Relaxed structures from a DFT study of Co(cyclo[C(CHCH3)CHCHCHCH]) adsorbed on Co(0001)

They can include metastable forms and reference structures, such as a clean host or a free molecule. Learned potentials proposed many of the starting structures, and made any amorphous part.

A slab (C7Co65H8, net moment 104.4 μB), relaxed in rev-vdW-DF2 with the first 32 atoms held:
80
Lattice="9.913 0 0 -4.9565 8.5849 0 0 0 22.5" pbc="T T F"
Co 0 1.431 6
Co 2.478 1.431 6
Co 4.957 1.431 6
Co 7.435 1.431 6
Co -1.239 3.577 6
Co 1.239 3.577 6
Co 3.717 3.577 6
Co 6.196 3.577 6
Co -2.478 5.723 6
Co 0 5.723 6
Co 2.478 5.723 6
Co 4.957 5.723 6
Co -3.717 7.87 6
Co -1.239 7.87 6
Co 1.239 7.87 6
Co 3.717 7.87 6
Co 1.239 0.715 8.001
Co 3.717 0.715 8.001
Co 6.196 0.715 8.001
Co 8.674 0.715 8.001
Co 0 2.862 8.001
Co 2.478 2.862 8.001
Co 4.957 2.862 8.001
Co 7.435 2.862 8.001
Co -1.239 5.008 8.001
Co 1.239 5.008 8.001
Co 3.717 5.008 8.001
Co 6.196 5.008 8.001
Co -2.478 7.154 8.001
Co 0 7.154 8.001
Co 2.478 7.154 8.001
Co 4.957 7.154 8.001
Co 0.008 1.425 10.034
Co 7.43 1.408 9.998
Co -1.238 3.586 10.025
Co 1.258 3.565 10.035
Co -2.47 5.723 10.026
Co -0.011 5.711 10.037
Co 2.468 5.718 10.03
Co 4.937 5.724 9.997
Co -3.717 7.876 10.034
Co -1.236 7.883 10.031
Co 1.234 7.86 10.028
Co 3.717 7.864 10.028
Co 2.496 1.434 10.064
Co 4.955 1.451 10.067
Co 3.732 3.557 10.083
Co 6.182 3.567 10.052
Co 7.49 2.787 11.947
Co -0.024 2.878 11.949
Co 6.164 5.094 11.944
Co 1.245 0.738 11.996
Co 3.75 0.661 12.041
Co 6.212 0.686 11.964
Co 8.683 0.696 11.959
Co -1.274 4.991 12.047
Co 1.211 5.021 11.964
Co 3.702 5.035 11.962
Co -2.471 7.147 11.957
Co 0.003 7.114 11.956
Co 2.48 7.151 11.965
Co 4.952 7.172 11.962
Co 2.435 2.901 12.066
Co 4.98 2.871 12.204
Co 6.738 3.902 13.687
C 2.924 0.702 13.924
C 2.064 1.909 13.917
C 4.301 1.153 14.016
C 2.928 3.069 14.06
C 4.312 2.607 14.219
H 1.051 1.9 14.329
H 5.102 0.526 14.42
H -2.367 8.338 14.351
H 2.579 4.003 14.501
C 5.359 3.314 14.944
H 4.438 5.288 15.108
H 6.013 2.614 15.503
C 4.973 4.558 15.734
H 5.855 5.067 16.15
H 4.317 4.295 16.585

A slab (C7Co65H8, net moment 104.3 μB), relaxed in rev-vdW-DF2 with the first 32 atoms held:
80
Lattice="9.913 0 0 -4.9565 8.5849 0 0 0 22.5" pbc="T T F"
Co 0 1.431 6
Co 2.478 1.431 6
Co 4.957 1.431 6
Co 7.435 1.431 6
Co -1.239 3.577 6
Co 1.239 3.577 6
Co 3.717 3.577 6
Co 6.196 3.577 6
Co -2.478 5.723 6
Co 0 5.723 6
Co 2.478 5.723 6
Co 4.957 5.723 6
Co -3.717 7.87 6
Co -1.239 7.87 6
Co 1.239 7.87 6
Co 3.717 7.87 6
Co 1.239 0.715 8.001
Co 3.717 0.715 8.001
Co 6.196 0.715 8.001
Co 8.674 0.715 8.001
Co 0 2.862 8.001
Co 2.478 2.862 8.001
Co 4.957 2.862 8.001
Co 7.435 2.862 8.001
Co -1.239 5.008 8.001
Co 1.239 5.008 8.001
Co 3.717 5.008 8.001
Co 6.196 5.008 8.001
Co -2.478 7.154 8.001
Co 0 7.154 8.001
Co 2.478 7.154 8.001
Co 4.957 7.154 8.001
Co 0.007 1.419 10.03
Co 2.488 1.438 10.048
Co 4.959 1.437 10.048
Co 7.437 1.421 10.036
Co -1.235 3.569 10.035
Co 1.242 3.571 10.034
Co 6.205 3.57 10.034
Co -2.474 5.722 10.03
Co 0.008 5.724 10.031
Co 2.507 5.705 10.038
Co 4.938 5.701 10.033
Co -3.698 7.882 10.002
Co -1.233 7.87 10.038
Co 1.231 7.882 10.007
Co 3.721 3.604 10.094
Co 3.721 7.871 10.056
Co 2.375 7.12 11.938
Co 5.069 7.117 11.925
Co 1.235 0.703 11.983
Co 3.724 0.711 11.981
Co 6.206 0.708 11.995
Co 8.68 0.734 12.04
Co -0.006 2.85 11.965
Co 2.478 2.861 11.992
Co 4.974 2.862 11.985
Co 7.444 2.851 11.978
Co -1.236 4.998 11.979
Co 1.223 4.995 11.956
Co 6.218 4.992 11.959
Co -2.455 7.15 11.968
Co -0.014 7.149 11.973
Co 3.713 5.013 12.28
Co 3.732 7.637 13.651
H 2.624 2.652 14.344
C 3.736 4.531 14.327
H 4.719 4.048 14.448
H 1.616 4.081 14.67
C 2.612 3.643 14.836
C 3.755 5.888 14.854
H 5.955 6.375 14.953
H 1.569 6.427 15.075
C 4.929 6.703 15.099
C 2.61 6.723 15.168
C 3.078 7.989 15.612
C 4.511 7.977 15.571
H 0.208 0.219 15.835
H 7.412 0.244 15.911
H 2.725 3.461 15.923

A slab (C7Co65H8, net moment 104.5 μB), relaxed in rev-vdW-DF2 with the first 32 atoms held:
80
Lattice="9.913 0 0 -4.9565 8.5849 0 0 0 22.5" pbc="T T F"
Co 0 1.431 6
Co 2.478 1.431 6
Co 4.957 1.431 6
Co 7.435 1.431 6
Co -1.239 3.577 6
Co 1.239 3.577 6
Co 3.717 3.577 6
Co 6.196 3.577 6
Co -2.478 5.723 6
Co 0 5.723 6
Co 2.478 5.723 6
Co 4.957 5.723 6
Co -3.717 7.87 6
Co -1.239 7.87 6
Co 1.239 7.87 6
Co 3.717 7.87 6
Co 1.239 0.715 8.001
Co 3.717 0.715 8.001
Co 6.196 0.715 8.001
Co 8.674 0.715 8.001
Co 0 2.862 8.001
Co 2.478 2.862 8.001
Co 4.957 2.862 8.001
Co 7.435 2.862 8.001
Co -1.239 5.008 8.001
Co 1.239 5.008 8.001
Co 3.717 5.008 8.001
Co 6.196 5.008 8.001
Co -2.478 7.154 8.001
Co 0 7.154 8.001
Co 2.478 7.154 8.001
Co 4.957 7.154 8.001
Co 0.007 1.432 10.037
Co 2.489 1.413 10.018
Co 4.965 1.43 10.05
Co 7.427 1.419 10.036
Co -1.237 3.572 10.035
Co 1.242 3.58 10.042
Co 3.713 3.573 10.034
Co 6.192 3.572 10.035
Co -2.466 5.719 10.027
Co 0.011 5.734 10.037
Co 4.982 5.731 9.988
Co -3.714 7.873 10.028
Co -1.223 7.869 10.044
Co 3.705 7.856 10.048
Co 2.475 5.744 10.05
Co 1.242 7.862 10.083
Co 3.8 5.048 11.932
Co 1.235 0.703 11.975
Co 3.719 0.713 11.999
Co 6.211 0.74 12.03
Co 8.693 0.721 11.958
Co 2.461 2.785 11.989
Co -0.003 2.858 11.989
Co 4.932 2.9 12
Co 7.427 2.869 11.961
Co -1.243 4.988 11.962
Co 1.234 4.976 12.008
Co 6.213 5.008 11.969
Co -2.506 7.141 11.951
Co -0.045 7.115 12.037
Co 4.972 7.158 11.962
Co 2.514 7.167 12.128
Co 2.742 4.248 13.692
C 0.041 8.543 13.852
C 6.378 0.423 14.01
H 4.138 0.588 14.138
C 0.024 7.099 14.067
C 2.254 7.816 14.199
C 1.389 6.676 14.361
H 6.626 1.38 14.475
H -0.839 6.574 14.485
H 3.256 7.872 14.626
C 1.698 5.382 14.918
H 0.809 4.822 15.236
H 3.707 4.43 15.254
C 2.944 5.147 15.741
H 3.534 6.056 15.911
H 2.716 4.656 16.697

A slab (C7Co65H8, net moment 104.9 μB), relaxed in rev-vdW-DF2 with the first 32 atoms held:
80
Lattice="9.913 0 0 -4.9565 8.5849 0 0 0 22.5" pbc="T T F"
Co 0 1.431 6
Co 2.478 1.431 6
Co 4.957 1.431 6
Co 7.435 1.431 6
Co -1.239 3.577 6
Co 1.239 3.577 6
Co 3.717 3.577 6
Co 6.196 3.577 6
Co -2.478 5.723 6
Co 0 5.723 6
Co 2.478 5.723 6
Co 4.957 5.723 6
Co -3.717 7.87 6
Co -1.239 7.87 6
Co 1.239 7.87 6
Co 3.717 7.87 6
Co 1.239 0.715 8.001
Co 3.717 0.715 8.001
Co 6.196 0.715 8.001
Co 8.674 0.715 8.001
Co 0 2.862 8.001
Co 2.478 2.862 8.001
Co 4.957 2.862 8.001
Co 7.435 2.862 8.001
Co -1.239 5.008 8.001
Co 1.239 5.008 8.001
Co 3.717 5.008 8.001
Co 6.196 5.008 8.001
Co -2.478 7.154 8.001
Co 0 7.154 8.001
Co 2.478 7.154 8.001
Co 4.957 7.154 8.001
Co 0.001 1.424 10.036
Co 2.484 1.429 10.035
Co 7.445 1.424 10.04
Co -1.23 3.576 10.033
Co 1.244 3.578 10.033
Co 3.734 3.559 10.021
Co 0.001 5.722 10.039
Co 2.48 5.726 10.033
Co -3.698 7.875 9.998
Co -1.233 7.865 10.039
Co 1.235 7.872 10.015
Co 3.719 7.861 10.043
Co 4.962 1.44 10.052
Co 6.198 3.588 10.079
Co -2.494 5.71 10.055
Co 4.976 5.713 10.055
Co 3.664 4.983 11.947
Co 1.253 0.722 11.97
Co 3.716 0.712 11.98
Co 6.197 0.704 11.971
Co 8.681 0.69 12.01
Co 7.471 2.845 11.966
Co 0.017 2.851 11.969
Co 2.475 2.854 11.96
Co 4.969 2.861 12.038
Co -1.237 5.013 11.968
Co 1.231 5.012 11.992
Co -2.475 7.14 11.967
Co -0.01 7.154 11.983
Co 2.425 7.179 12.013
Co 5.026 7.205 11.955
Co 6.165 4.96 12.174
Co 3.782 6.483 13.707
H 5.21 3.045 13.998
C 5.817 3.996 14.021
H 7.687 2.869 14.27
C 4.985 5.011 14.695
C 7.12 3.685 14.761
H -2.127 4.559 14.809
H 2.994 3.977 14.885
H -3.537 6.766 14.983
C 3.592 4.87 15.051
C 5.386 6.335 15.117
C 3.157 6.074 15.676
C 4.267 6.979 15.71
H 6.904 3.354 15.795
H 2.159 6.27 16.058
H 4.252 7.992 16.104

A slab (C7Co65H8, net moment 104.6 μB), relaxed in rev-vdW-DF2 with the first 32 atoms held:
80
Lattice="9.913 0 0 -4.9565 8.5849 0 0 0 22.5" pbc="T T F"
Co 0 1.431 6
Co 2.478 1.431 6
Co 4.957 1.431 6
Co 7.435 1.431 6
Co -1.239 3.577 6
Co 1.239 3.577 6
Co 3.717 3.577 6
Co 6.196 3.577 6
Co -2.478 5.723 6
Co 0 5.723 6
Co 2.478 5.723 6
Co 4.957 5.723 6
Co -3.717 7.87 6
Co -1.239 7.87 6
Co 1.239 7.87 6
Co 3.717 7.87 6
Co 1.239 0.715 8.001
Co 3.717 0.715 8.001
Co 6.196 0.715 8.001
Co 8.674 0.715 8.001
Co 0 2.862 8.001
Co 2.478 2.862 8.001
Co 4.957 2.862 8.001
Co 7.435 2.862 8.001
Co -1.239 5.008 8.001
Co 1.239 5.008 8.001
Co 3.717 5.008 8.001
Co 6.196 5.008 8.001
Co -2.478 7.154 8.001
Co 0 7.154 8.001
Co 2.478 7.154 8.001
Co 4.957 7.154 8.001
Co -0.003 1.423 10.012
Co 2.49 1.43 10.03
Co 7.427 1.421 10.04
Co 1.25 3.584 10.032
Co 3.722 3.569 10.036
Co 6.194 3.569 10.04
Co -2.483 5.72 10.023
Co 0.008 5.715 10.032
Co 2.472 5.723 10.038
Co 4.955 5.718 10.031
Co -3.715 7.866 10.024
Co -1.235 7.883 10.033
Co 1.239 7.886 10.041
Co 3.717 7.862 10.035
Co 4.966 1.436 10.069
Co -1.242 3.572 10.06
Co 1.24 0.692 11.948
Co 3.725 0.69 12.036
Co 8.704 0.695 11.964
Co 0.076 2.816 11.977
Co 7.421 2.835 12.009
Co 2.482 2.853 11.986
Co 4.947 2.927 12.024
Co 1.225 4.996 12.014
Co 3.697 5.04 11.956
Co 6.201 5.033 11.969
Co -1.248 5.07 12.003
Co 0.002 7.135 11.95
Co 2.479 7.146 11.97
Co -2.48 7.159 11.957
Co 4.963 7.152 11.972
Co 6.222 0.686 12.078
Co -1.147 3.549 13.689
C 3.885 2.126 13.878
C 4.277 0.72 13.991
C 5.08 2.944 14.046
C 5.742 0.693 14.134
H 2.893 2.484 14.19
C 6.215 2.053 14.256
H 5.056 3.955 14.46
H -1.31 8.557 14.479
H 1.303 8.437 14.597
H 8.561 0.589 14.743
C 7.495 2.491 14.799
C 8.371 1.422 15.44
H 7.332 3.374 15.456
H -0.56 1.818 15.744
H 7.891 1.007 16.346
